Relaxed structures: GaP/GaAs on GaAs0.125P0.875(001)

Each layer is strained to the substrate's lattice, and an alloy is one quasirandom cell.

Bulk GaAs, strained in its (001) plane (GaAs), relaxed in r2SCAN+rVV10:
{"group": "I-4m2", "cell": {"a": 3.862, "c": 5.812}, "sites": [["As", "2d", 0, 0.5, 0.75], ["Ga", "2a", 0, 0, 0]]}

A superlattice of the two layers (6 As, 12 Ga and 6 P atoms), relaxed in r2SCAN:
24
Lattice="3.8622 0 0 0 3.8622 0 0 0 33.6744" pbc="T T T"
Ga 0 0 0.701
P 1.931 0 2.053
Ga 1.931 1.931 3.408
P 0 1.931 4.761
Ga 0 0 6.114
P 1.931 0 7.467
Ga 1.931 1.931 8.821
P 0 1.931 10.174
Ga 0 0 11.527
P 1.931 0 12.88
Ga 1.931 1.931 14.233
P 0 1.931 15.589
Ga 0 0 16.94
As 1.931 0 18.395
Ga 1.931 1.931 19.846
As 0 1.931 21.3
Ga 0 0 22.754
As 1.931 0 24.207
Ga 1.931 1.931 25.66
As 0 1.931 27.113
Ga 0 0 28.566
As 1.931 0 30.019
Ga 1.931 1.931 31.471
As 0 1.931 32.922
